Relaxed structures: Pa-3 PdSb2(111) on R-3m B6O(0001)

1 cell of PdSb2(111) on 3 of B6O(0001), with [10-1] along [1-100]; the film is strained by +1.3% and +1.3% in the plane and −1.3% along its normal. The learned potential PET-MAD placed the film on the substrate, for up to three pairs of terminations. DFT then relaxed up to 6 Å on each side of the interface, with the rest of the substrate held and the rest of the film rigid, and the same atoms of each slab alone.

The interface (144 B, 24 O, 16 Pd and 32 Sb atoms), relaxed in r2SCAN+rVV10:
216
Lattice="0 9.3058 0 -8.0591 -4.6529 0 0 0 43.2" pbc="T T F"
B -6.19 -3.572 6.692
B -5.372 -2.159 6.693
B -7.245 1.081 6.691
B -3.503 1.081 6.692
B -1.873 1.081 6.691
B -2.686 2.494 6.693
B -4.559 5.734 6.691
B -0.817 5.734 6.692
B 0.001 7.147 6.693
O -2.686 -1.55 7.438
O -5.372 3.103 7.438
O 0.001 3.103 7.438
B -3.942 -2.275 7.645
B -2.686 -0.099 7.647
B -6.628 2.378 7.645
B -1.255 2.378 7.645
B -5.372 4.554 7.647
B 0 4.554 7.647
B -6.801 -2.275 7.651
B -4.114 2.378 7.651
B -1.428 7.03 7.651
B -6.802 -3.925 8.308
B -5.373 -1.45 8.308
B -6.628 0.726 8.304
B -4.115 0.728 8.308
B -1.255 0.726 8.304
B -2.687 3.203 8.308
B -3.941 5.379 8.304
B -1.429 5.381 8.308
B 0 7.856 8.308
O -5.372 0.001 8.597
O 0 0.001 8.597
O -2.686 4.654 8.597
B -6.254 -2.591 9.34
B -4.49 -2.591 9.338
B -8.058 0.533 9.34
B -2.685 0.533 9.34
B -7.177 2.062 9.338
B -3.568 2.061 9.34
B -1.804 2.062 9.338
B -5.371 5.186 9.34
B -0.882 6.714 9.34
B -7.169 -2.065 10.647
B -3.576 -2.065 10.647
B -2.686 -0.523 10.647
B -6.263 2.588 10.647
B -4.483 2.588 10.647
B -0.89 2.588 10.647
B -5.373 4.13 10.647
B 0 4.13 10.647
B -1.796 7.241 10.647
O -5.373 0 11.478
O 0 0 11.478
O -2.686 4.653 11.478
B -6.647 -0.736 11.705
B -4.098 -0.736 11.705
B -1.275 -0.736 11.705
B -5.373 1.472 11.705
B 0 1.472 11.705
B -6.784 3.917 11.705
B -3.961 3.917 11.705
B -1.412 3.917 11.705
B -2.686 6.125 11.705
B -6.647 -2.366 12.351
B -4.098 -2.366 12.351
B -2.686 0.079 12.351
B -6.784 2.287 12.351
B -3.961 2.287 12.351
B -1.412 2.287 12.351
B -5.373 4.732 12.351
B 0 4.732 12.351
B -1.275 6.94 12.351
O -5.373 -3.102 12.578
O -2.686 1.551 12.578
O 0 6.204 12.578
B -7.169 -1.037 13.409
B -3.576 -1.037 13.409
B -1.796 -1.037 13.409
B -5.373 2.074 13.409
B 0 2.074 13.409
B -6.263 3.616 13.409
B -4.483 3.616 13.409
B -0.89 3.616 13.409
B -2.686 6.727 13.409
B -6.263 -0.514 14.734
B -4.483 -0.514 14.734
B -0.89 -0.514 14.734
B -5.373 1.028 14.734
B 0 1.028 14.734
B -7.169 4.139 14.734
B -3.576 4.139 14.734
B -1.796 4.139 14.734
B -2.686 5.681 14.734
O -5.373 -3.102 15.565
O -2.686 1.551 15.565
O 0 6.204 15.565
B -6.647 -3.838 15.791
B -5.373 -1.63 15.791
B -6.784 0.815 15.791
B -3.961 0.815 15.791
B -1.412 0.815 15.791
B -2.686 3.023 15.791
B -4.098 5.468 15.791
B -1.275 5.468 15.791
B 0 7.676 15.791
B -6.784 -0.815 16.438
B -3.961 -0.815 16.438
B -1.412 -0.815 16.438
B -5.373 1.63 16.438
B 0 1.63 16.438
B -6.647 3.838 16.438
B -4.098 3.838 16.438
B -1.275 3.838 16.438
B -2.686 6.283 16.438
O -2.686 -1.551 16.665
O -5.373 3.102 16.665
O 0 3.102 16.665
B -5.372 -1.028 17.494
B -6.263 0.516 17.493
B -4.485 0.514 17.5
B -0.891 0.514 17.493
B -8.057 3.627 17.5
B -2.688 3.624 17.493
B -7.167 5.166 17.493
B -3.576 5.165 17.5
B -1.796 5.167 17.493
B -5.369 -2.079 18.819
B -7.173 1.044 18.813
B -3.58 1.038 18.832
B -1.803 1.036 18.816
B -8.055 2.581 18.832
B -2.691 2.571 18.812
B -6.255 5.69 18.813
B -4.484 5.687 18.832
B -0.887 5.697 18.817
O 0.001 3.102 19.61
O -2.686 7.754 19.574
O -5.373 3.102 19.674
B -6.782 -2.282 19.864
B -3.95 -2.279 19.87
B -2.683 -0.091 19.869
B -6.65 2.368 19.906
B -4.1 2.362 19.906
B -1.271 2.361 19.86
B -5.369 4.574 19.905
B -0.005 4.573 19.86
B -1.423 7.023 19.87
B -6.777 -3.906 20.503
B -5.359 -1.461 20.531
B -6.659 0.735 20.504
B -1.27 0.72 20.527
B -2.681 3.169 20.5
B -1.428 5.394 20.527
B -4.09 0.721 20.558
B -3.95 5.403 20.557
B -0.016 7.834 20.559
O -5.379 0.006 20.725
O -2.688 4.644 20.72
O -8.051 4.655 20.724
B -6.246 -2.566 21.548
B -1.784 2.042 21.545
B -0.026 5.172 21.549
B -4.395 -2.517 21.59
B -2.666 0.416 21.586
B -7.23 2.042 21.59
B -3.523 2.02 21.588
B -5.361 5.237 21.587
B -0.994 6.756 21.59
Pd -2.684 -1.548 22.844
Sb -0.025 3.134 22.951
Sb -5.376 3.133 23.248
Pd -6.675 -3.853 23.346
Pd -2.735 3.076 23.343
Pd -6.723 0.869 23.367
Sb -4.612 -0.399 24.424
Sb -2.712 5.532 24.424
Sb -0.732 8.851 24.444
Sb -5.996 -2.62 25.609
Sb -1.976 1.862 25.599
Sb -0.091 5.442 25.612
Sb -5.363 3.103 26.252
Pd -4.028 0.765 26.832
Pd -8.054 3.122 26.844
Pd -4.013 5.434 26.825
Pd -8.056 -1.545 26.932
Sb -2.677 -1.543 27.268
Sb -8.056 -3.87 28.219
Sb -6.032 -0.382 28.217
Sb -2.01 4.277 28.217
Sb -7.382 1.945 29.177
Sb -3.352 1.947 29.178
Sb -5.367 5.44 29.178
Sb -2.679 -1.543 30.121
Pd -5.365 -1.542 30.548
Pd -1.339 0.785 30.549
Pd -5.366 3.112 30.549
Pd -1.335 5.436 30.548
Sb -8.051 -1.544 30.976
Sb -5.413 0.804 31.938
Sb -3.34 4.219 31.934
Sb -7.339 4.308 31.934
Sb -2.711 0.834 32.822
Sb -4.721 6.543 32.819
Sb -0.604 6.606 32.82
Sb -8.053 -1.542 33.869
Pd -2.681 -1.543 34.033
Pd -6.758 0.829 34.298
Pd -2.696 3.047 34.295
Pd -6.646 5.455 34.296
Sb -5.366 3.112 35.097
Sb -4.69 -0.475 35.493
Sb -0.752 -0.326 35.488
Sb -2.599 5.484 35.492
Sb -2.877 1.562 36.568
Sb -7.966 1.729 36.565
Sb -5.267 6.048 36.571

The strained slab of Pa-3 PdSb2(111) alone (16 Pd and 32 Sb atoms), relaxed in r2SCAN+rVV10:
48
Lattice="0 9.3058 0 -8.0591 -4.6529 0 0 0 26.88" pbc="T T F"
Sb -0.004 3.123 6.525
Pd -6.728 -3.799 7.091
Pd -2.672 -1.54 7.056
Pd -6.742 0.722 7.089
Pd -2.63 3.099 7.09
Sb -5.37 3.087 7.154
Sb -4.6 -0.244 8.181
Sb -2.81 5.448 8.186
Sb -0.614 8.842 8.182
Sb -5.979 -2.534 9.236
Sb -1.914 1.854 9.234
Sb -0.138 5.409 9.225
Sb -5.383 3.121 10.01
Pd -8.047 -1.532 10.637
Pd -4.022 0.808 10.588
Pd -8.048 3.128 10.586
Pd -4.028 5.442 10.586
Sb -2.684 -1.53 11.028
Sb -8.057 -3.859 11.97
Sb -6.032 -0.371 11.969
Sb -2.01 4.288 11.969
Sb -7.382 1.956 12.93
Sb -3.352 1.958 12.93
Sb -5.367 5.451 12.93
Sb -2.679 -1.532 13.873
Pd -5.365 -1.532 14.3
Pd -1.339 0.795 14.301
Pd -5.366 3.122 14.301
Pd -1.335 5.447 14.3
Sb -8.051 -1.533 14.728
Sb -5.413 0.814 15.69
Sb -3.34 4.23 15.685
Sb -7.339 4.319 15.686
Sb -2.712 0.845 16.573
Sb -4.721 6.554 16.571
Sb -0.604 6.617 16.572
Sb -8.054 -1.531 17.621
Pd -2.681 -1.532 17.785
Pd -6.758 0.84 18.05
Pd -2.697 3.058 18.047
Pd -6.647 5.466 18.048
Sb -5.366 3.123 18.849
Sb -4.691 -0.465 19.245
Sb -0.752 -0.316 19.24
Sb -2.599 5.494 19.244
Sb -2.878 1.572 20.32
Sb -7.966 1.74 20.317
Sb -5.267 6.059 20.323

The interface (144 B, 24 O, 16 Pd and 32 Sb atoms), relaxed in r2SCAN+rVV10:
216
Lattice="0 9.3058 0 -8.0591 -4.6529 0 0 0 43.2" pbc="T T F"
B -6.19 -3.572 6.512
B -5.372 -2.159 6.513
B -7.245 1.081 6.511
B -3.503 1.081 6.512
B -1.873 1.081 6.511
B -2.686 2.494 6.513
B -4.559 5.734 6.511
B -0.817 5.734 6.512
B 0.001 7.147 6.513
O -2.686 -1.55 7.258
O -5.372 3.103 7.258
O 0.001 3.103 7.258
B -6.801 -2.275 7.47
B -3.942 -2.275 7.465
B -2.686 -0.099 7.466
B -6.628 2.378 7.465
B -4.114 2.378 7.47
B -1.255 2.378 7.465
B -5.372 4.554 7.466
B 0 4.554 7.466
B -1.428 7.03 7.47
B -6.802 -3.925 8.127
B -5.373 -1.45 8.127
B -6.628 0.726 8.124
B -4.115 0.728 8.127
B -1.255 0.726 8.124
B -2.687 3.203 8.127
B -3.941 5.379 8.124
B -1.429 5.381 8.127
B 0 7.856 8.127
O -5.372 0.001 8.417
O 0 0.001 8.417
O -2.686 4.654 8.417
B -6.254 -2.591 9.159
B -4.49 -2.591 9.158
B -8.058 0.533 9.159
B -2.685 0.533 9.159
B -7.177 2.062 9.158
B -3.568 2.061 9.159
B -1.804 2.062 9.158
B -5.371 5.186 9.159
B -0.882 6.714 9.159
B -7.169 -2.065 10.467
B -3.576 -2.065 10.467
B -2.686 -0.523 10.467
B -6.263 2.588 10.467
B -4.483 2.588 10.467
B -0.89 2.588 10.467
B -5.373 4.13 10.467
B 0 4.13 10.467
B -1.796 7.241 10.467
O -5.373 0 11.298
O 0 0 11.298
O -2.686 4.653 11.298
B -6.647 -0.736 11.525
B -4.098 -0.736 11.525
B -1.275 -0.736 11.525
B -5.373 1.472 11.525
B 0 1.472 11.525
B -6.784 3.917 11.525
B -3.961 3.917 11.525
B -1.412 3.917 11.525
B -2.686 6.125 11.525
B -6.647 -2.366 12.171
B -4.098 -2.366 12.171
B -2.686 0.079 12.171
B -6.784 2.287 12.171
B -3.961 2.287 12.171
B -1.412 2.287 12.171
B -5.373 4.732 12.171
B 0 4.732 12.171
B -1.275 6.94 12.171
O -5.373 -3.102 12.398
O -2.686 1.551 12.398
O 0 6.204 12.398
B -7.169 -1.037 13.229
B -3.576 -1.037 13.229
B -1.796 -1.037 13.229
B -5.373 2.074 13.229
B 0 2.074 13.229
B -6.263 3.616 13.229
B -4.483 3.616 13.229
B -0.89 3.616 13.229
B -2.686 6.727 13.229
B -6.263 -0.514 14.553
B -4.483 -0.514 14.553
B -0.89 -0.514 14.553
B -5.373 1.028 14.553
B 0 1.028 14.553
B -7.169 4.139 14.553
B -3.576 4.139 14.553
B -1.796 4.139 14.553
B -2.686 5.681 14.553
O -5.373 -3.102 15.384
O -2.686 1.551 15.384
O 0 6.204 15.384
B -6.647 -3.838 15.611
B -5.373 -1.63 15.611
B -6.784 0.815 15.611
B -3.961 0.815 15.611
B -1.412 0.815 15.611
B -2.686 3.023 15.611
B -4.098 5.468 15.611
B -1.275 5.468 15.611
B 0 7.676 15.611
B -6.784 -0.815 16.257
B -3.961 -0.815 16.257
B -1.412 -0.815 16.257
B -5.373 1.63 16.257
B 0 1.63 16.257
B -6.647 3.838 16.257
B -4.098 3.838 16.257
B -1.275 3.838 16.257
B -2.686 6.283 16.257
O -2.686 -1.551 16.484
O -5.373 3.102 16.484
O 0 3.102 16.484
B -5.379 -1.029 17.305
B -6.264 0.509 17.323
B -4.482 0.518 17.295
B -0.884 0.522 17.318
B -2.682 3.632 17.329
B -7.171 5.16 17.327
B -3.581 5.163 17.308
B -1.797 5.165 17.32
B 0 8.275 17.307
B -5.392 -2.083 18.62
B -3.57 1.053 18.597
B -1.786 1.059 18.645
B -8.054 2.575 18.628
B -4.491 5.681 18.629
B -7.181 1.027 18.657
B -2.68 2.594 18.674
B -6.271 5.681 18.669
B -0.889 5.678 18.655
O -2.676 7.755 19.33
O -5.376 3.109 19.463
B -3.95 -2.271 19.611
B -2.693 -0.092 19.605
O -0.017 3.098 19.574
B -6.783 -2.287 19.735
B -6.655 2.379 19.693
B -4.115 2.352 19.684
B -5.354 4.576 19.746
B -1.408 7.034 19.65
B -1.294 2.359 19.798
B -0.021 4.576 19.776
B -4.13 0.694 20.242
B -5.361 -1.45 20.295
B -8.054 3.22 20.326
B -3.928 5.412 20.318
B -1.302 0.717 20.362
B -6.684 0.752 20.37
B -2.724 3.151 20.428
B -6.747 5.394 20.41
B -1.421 5.412 20.382
O -5.404 0.003 20.518
O -8.053 -4.628 20.599
O -2.686 4.649 20.603
B -4.384 -2.503 21.301
B -2.762 0.387 21.294
B -6.156 -2.564 21.391
B -3.686 1.935 21.357
B -7.158 2.121 21.389
B -0.942 6.819 21.353
B -1.947 1.935 21.494
B -5.236 5.269 21.453
B -0.048 5.299 21.491
Sb -2.679 7.758 22.625
Sb -5.392 2.209 22.925
Sb -7.052 -2.199 23.396
Sb -4.483 4.733 23.674
Sb -1.636 1.707 23.766
Sb -0.156 4.913 23.826
Pd -2.119 -0.816 25.187
Pd -2.187 3.831 25.171
Pd -6.163 1.342 25.307
Sb -7.51 3.697 25.276
Pd -6.053 -3.308 25.435
Sb -4.735 -0.91 25.756
Sb -2.215 6.109 26.631
Sb -4.085 2.537 26.669
Sb -0.055 2.639 26.721
Sb -1.442 0.293 27.601
Sb -7.552 1.437 27.591
Sb -5.4 4.853 27.699
Sb -4.79 -0.896 28.591
Pd -7.475 -0.893 29.018
Pd -3.447 1.43 29.018
Pd -7.477 3.758 29.018
Pd -3.447 6.082 29.017
Sb -2.103 3.756 29.446
Sb -7.478 -3.219 30.387
Sb -5.458 2.597 30.389
Sb -1.432 7.241 30.387
Sb -6.806 0.27 31.349
Sb -2.772 0.268 31.348
Sb -4.789 6.085 31.348
Sb -2.104 3.759 32.291
Pd -4.788 -0.894 32.674
Pd -0.75 1.425 32.717
Pd -4.8 3.756 32.719
Pd -0.758 6.095 32.717
Sb -7.477 3.758 33.31
Sb -6.845 -1.938 34.085
Sb -4.662 1.408 34.086
Sb -2.862 7.146 34.087
Sb -1.969 1.444 35.111
Sb -4.18 4.796 35.115
Sb -0.163 5.03 35.109
Pd -6.097 -3.176 36.244
Pd -2.169 -0.883 36.24
Pd -6.112 1.367 36.242
Sb -7.478 3.754 36.175
Pd -2.103 3.758 36.219
Sb -4.792 -0.898 36.759

The strained slab of Pa-3 PdSb2(111) alone (16 Pd and 32 Sb atoms), relaxed in r2SCAN+rVV10:
48
Lattice="0 9.3058 0 -8.0591 -4.6529 0 0 0 26.88" pbc="T T F"
Sb -7.658 -2.536 6.641
Sb -5.084 2.511 6.632
Sb -1.947 6.8 6.622
Sb -2.279 1.471 7.628
Sb -0.078 4.828 7.711
Sb -4.088 5.021 7.703
Sb -7.488 3.774 8.105
Pd -2.12 -0.959 8.817
Pd -6.226 -3.161 8.852
Pd -6.115 1.478 8.899
Pd -2.15 3.759 9.082
Sb -4.808 -0.874 9.251
Sb -4.201 2.583 10.32
Sb -0.096 2.57 10.309
Sb -2.135 6.149 10.314
Sb -1.466 0.239 11.166
Sb -7.493 1.469 11.201
Sb -5.529 4.946 11.187
Sb -4.826 -0.886 12.15
Pd -7.512 -0.884 12.578
Pd -3.484 1.44 12.577
Pd -7.513 3.768 12.578
Pd -3.483 6.092 12.576
Sb -2.139 3.765 13.005
Sb -7.515 -3.209 13.946
Sb -5.495 2.607 13.948
Sb -1.469 7.25 13.946
Sb -6.843 0.28 14.908
Sb -2.809 0.277 14.907
Sb -4.826 6.094 14.908
Sb -2.14 3.768 15.851
Pd -4.825 -0.884 16.233
Pd -0.786 1.434 16.276
Pd -4.836 3.766 16.278
Pd -0.795 6.105 16.276
Sb -7.513 3.767 16.869
Sb -6.881 -1.929 17.644
Sb -4.699 1.417 17.645
Sb -2.898 7.155 17.646
Sb -2.006 1.454 18.67
Sb -4.216 4.806 18.675
Sb -0.2 5.04 18.669
Sb -7.515 3.764 19.734
Pd -6.133 -3.166 19.803
Pd -2.206 -0.874 19.799
Pd -6.148 1.377 19.802
Pd -2.14 3.767 19.779
Sb -4.828 -0.889 20.318

The interface (144 B, 24 O, 16 Pd and 32 Sb atoms), relaxed in r2SCAN+rVV10:
216
Lattice="0 9.3058 0 -8.0591 -4.6529 0 0 0 44.8" pbc="T T F"
B -6.19 -3.572 7.137
B -5.372 -2.159 7.138
B -7.245 1.081 7.136
B -3.503 1.081 7.137
B -1.873 1.081 7.136
B -2.686 2.494 7.138
B -4.559 5.734 7.136
B -0.817 5.734 7.137
B 0.001 7.147 7.138
O -2.686 -1.55 7.882
O -5.372 3.103 7.882
O 0.001 3.103 7.882
B -6.801 -2.275 8.095
B -3.942 -2.275 8.09
B -2.686 -0.099 8.091
B -6.628 2.378 8.09
B -4.114 2.378 8.095
B -1.255 2.378 8.09
B -5.372 4.554 8.091
B 0 4.554 8.091
B -1.428 7.03 8.095
B -6.628 0.726 8.749
B -1.255 0.726 8.749
B -3.941 5.379 8.749
B -6.802 -3.925 8.752
B -5.373 -1.45 8.752
B -4.115 0.728 8.752
B -2.687 3.203 8.752
B -1.429 5.381 8.752
B 0 7.856 8.752
O -5.372 0.001 9.042
O 0 0.001 9.042
O -2.686 4.654 9.042
B -6.254 -2.591 9.784
B -4.49 -2.591 9.783
B -8.058 0.533 9.784
B -2.685 0.533 9.784
B -7.177 2.062 9.783
B -3.568 2.061 9.784
B -1.804 2.062 9.783
B -5.371 5.186 9.784
B -0.882 6.714 9.784
B -7.169 -2.065 11.092
B -3.576 -2.065 11.092
B -2.686 -0.523 11.092
B -6.263 2.588 11.092
B -4.483 2.588 11.092
B -0.89 2.588 11.092
B -5.373 4.13 11.092
B 0 4.13 11.092
B -1.796 7.241 11.092
O -5.373 0 11.923
O 0 0 11.923
O -2.686 4.653 11.923
B -6.647 -0.736 12.15
B -4.098 -0.736 12.15
B -1.275 -0.736 12.15
B -5.373 1.472 12.15
B 0 1.472 12.15
B -6.784 3.917 12.15
B -3.961 3.917 12.15
B -1.412 3.917 12.15
B -2.686 6.125 12.15
B -6.647 -2.366 12.796
B -4.098 -2.366 12.796
B -2.686 0.079 12.796
B -6.784 2.287 12.796
B -3.961 2.287 12.796
B -1.412 2.287 12.796
B -5.373 4.732 12.796
B 0 4.732 12.796
B -1.275 6.94 12.796
O -5.373 -3.102 13.023
O -2.686 1.551 13.023
O 0 6.204 13.023
B -7.169 -1.037 13.854
B -3.576 -1.037 13.854
B -1.796 -1.037 13.854
B -5.373 2.074 13.854
B 0 2.074 13.854
B -6.263 3.616 13.854
B -4.483 3.616 13.854
B -0.89 3.616 13.854
B -2.686 6.727 13.854
B -6.263 -0.514 15.178
B -4.483 -0.514 15.178
B -0.89 -0.514 15.178
B -5.373 1.028 15.178
B 0 1.028 15.178
B -7.169 4.139 15.178
B -3.576 4.139 15.178
B -1.796 4.139 15.178
B -2.686 5.681 15.178
O -5.373 -3.102 16.009
O -2.686 1.551 16.009
O 0 6.204 16.009
B -6.647 -3.838 16.236
B -5.373 -1.63 16.236
B -6.784 0.815 16.236
B -3.961 0.815 16.236
B -1.412 0.815 16.236
B -2.686 3.023 16.236
B -4.098 5.468 16.236
B -1.275 5.468 16.236
B 0 7.676 16.236
B -6.784 -0.815 16.882
B -3.961 -0.815 16.882
B -1.412 -0.815 16.882
B -5.373 1.63 16.882
B 0 1.63 16.882
B -6.647 3.838 16.882
B -4.098 3.838 16.882
B -1.275 3.838 16.882
B -2.686 6.283 16.882
O -2.686 -1.551 17.109
O -5.373 3.102 17.109
O 0 3.102 17.109
B -5.362 -1.031 17.948
B -6.263 0.507 17.939
B -4.487 0.517 17.94
B -0.89 0.518 17.926
B -8.058 3.626 17.935
B -2.695 3.629 17.942
B -7.164 5.167 17.93
B -1.797 5.165 17.94
B -3.575 5.17 17.956
B -1.813 1.053 19.227
B -8.053 2.562 19.247
B -6.25 5.693 19.246
B -5.357 -2.08 19.284
B -7.166 1.034 19.264
B -3.582 1.043 19.265
B -2.705 2.588 19.271
B -4.477 5.684 19.306
B -0.891 5.686 19.267
O -0.009 3.123 19.998
O -5.363 3.092 20.098
O -2.689 7.738 20.117
B -6.804 -2.275 20.275
B -2.677 -0.085 20.284
B -6.628 2.354 20.313
B -1.276 2.387 20.28
B -5.39 4.567 20.34
B -0.003 4.58 20.323
B -1.406 7.008 20.314
B -4.095 2.36 20.367
B -3.972 7.002 20.409
B -6.821 -3.906 20.905
B -1.255 0.753 20.881
B -8.03 3.171 20.925
B -5.395 -1.485 21.002
B -6.636 0.739 20.989
B -4.074 0.713 20.979
B -2.687 3.176 21.014
B -1.42 5.391 20.997
O -0.014 -0.008 21.079
B -4.009 5.37 21.061
O -5.362 -0.011 21.183
O -2.702 4.653 21.238
B -6.397 -2.563 21.976
B -8.052 0.476 22.04
B -2.587 0.52 21.957
B -7.12 2.087 22.038
B -1.702 2.09 21.984
B -5.532 5.155 22.046
B -0.827 6.738 22.001
B -4.607 -2.64 22.146
B -3.512 1.989 22.09
Pd -0.009 3.121 23.142
Sb -1.926 8.191 23.38
Pd -6.407 3.753 23.495
Pd -4.91 1.678 23.686
Pd -3.849 6.802 24.22
Sb -5.91 -0.702 24.478
Sb -0.074 0.88 24.493
Sb -1.99 4.453 24.552
Sb -7.124 1.884 25.475
Sb -3.136 2.006 25.536
Sb -5.349 5.148 25.533
Sb -2.498 7.613 26.501
Pd -5.205 -1.729 26.864
Pd -1.169 0.68 26.91
Pd -1.091 5.324 26.898
Pd -5.154 2.949 26.959
Sb -7.857 -1.655 27.319
Sb -5.152 0.65 28.275
Sb -7.165 4.144 28.273
Sb -3.127 4.138 28.274
Sb -2.463 0.654 29.235
Sb -4.478 6.465 29.234
Sb -0.448 6.467 29.235
Sb -7.834 -1.676 30.178
Pd -6.494 0.651 30.606
Pd -2.461 2.978 30.605
Pd -6.49 5.303 30.604
Pd -2.462 7.631 30.606
Sb -5.147 2.976 31.033
Sb -4.477 -0.501 31.969
Sb -2.464 5.299 31.973
Sb -0.436 8.787 31.968
Sb -5.791 -2.845 32.913
Sb -7.837 0.677 32.916
Sb -1.812 1.792 32.911
Sb -5.149 2.974 33.908
Pd -7.836 -1.678 34.193
Pd -3.793 0.641 34.311
Pd -7.847 2.97 34.308
Pd -3.805 5.315 34.307
Sb -2.462 7.63 34.821
Sb -7.846 -3.972 35.608
Sb -5.845 -0.535 35.612
Sb -1.756 4.133 35.613
Sb -2.451 1.114 36.632
Sb -4.894 6.237 36.622
Sb -0.052 6.23 36.628
Sb -2.468 7.625 37.697

The strained slab of Pa-3 PdSb2(111) alone (16 Pd and 32 Sb atoms), relaxed in r2SCAN+rVV10:
48
Lattice="0 9.3058 0 -8.0591 -4.6529 0 0 0 28" pbc="T T F"
Sb -0.506 7.675 6.629
Sb -1.436 3.768 7.402
Sb -4.285 -1.316 7.519
Pd -2.334 6.192 8.028
Sb -7.968 -3.983 8.21
Pd -6.944 -1.472 8.248
Pd -6.32 3.287 8.172
Sb -7.576 1.094 8.76
Pd -5.01 0.638 9.002
Sb -4.857 5.334 9.07
Sb -2.912 2.089 9.33
Sb -2.506 7.71 10.188
Pd -5.158 -1.705 10.639
Pd -1.084 0.678 10.633
Pd -5.061 3.037 10.622
Pd -1.223 5.313 10.663
Sb -7.838 -1.65 10.991
Sb -5.16 0.641 11.959
Sb -7.173 4.135 11.957
Sb -3.136 4.129 11.957
Sb -2.471 0.645 12.919
Sb -4.486 6.456 12.918
Sb -0.456 6.458 12.919
Sb -7.842 -1.684 13.862
Pd -6.502 0.643 14.289
Pd -2.469 2.969 14.289
Pd -6.498 5.295 14.288
Pd -2.47 7.623 14.289
Sb -5.155 2.968 14.717
Sb -4.485 -0.51 15.653
Sb -2.472 5.29 15.656
Sb -0.444 8.779 15.652
Sb -5.8 -2.854 16.596
Sb -7.845 0.669 16.6
Sb -1.82 1.784 16.595
Sb -5.157 2.966 17.592
Pd -7.844 -1.686 17.877
Pd -3.801 0.633 17.994
Pd -7.856 2.961 17.992
Pd -3.813 5.306 17.991
Sb -2.47 7.621 18.505
Sb -7.854 -3.981 19.292
Sb -5.853 -0.544 19.296
Sb -1.764 4.125 19.297
Sb -2.459 1.105 20.316
Sb -4.902 6.229 20.306
Sb -0.06 6.222 20.312
Sb -2.476 7.616 21.381
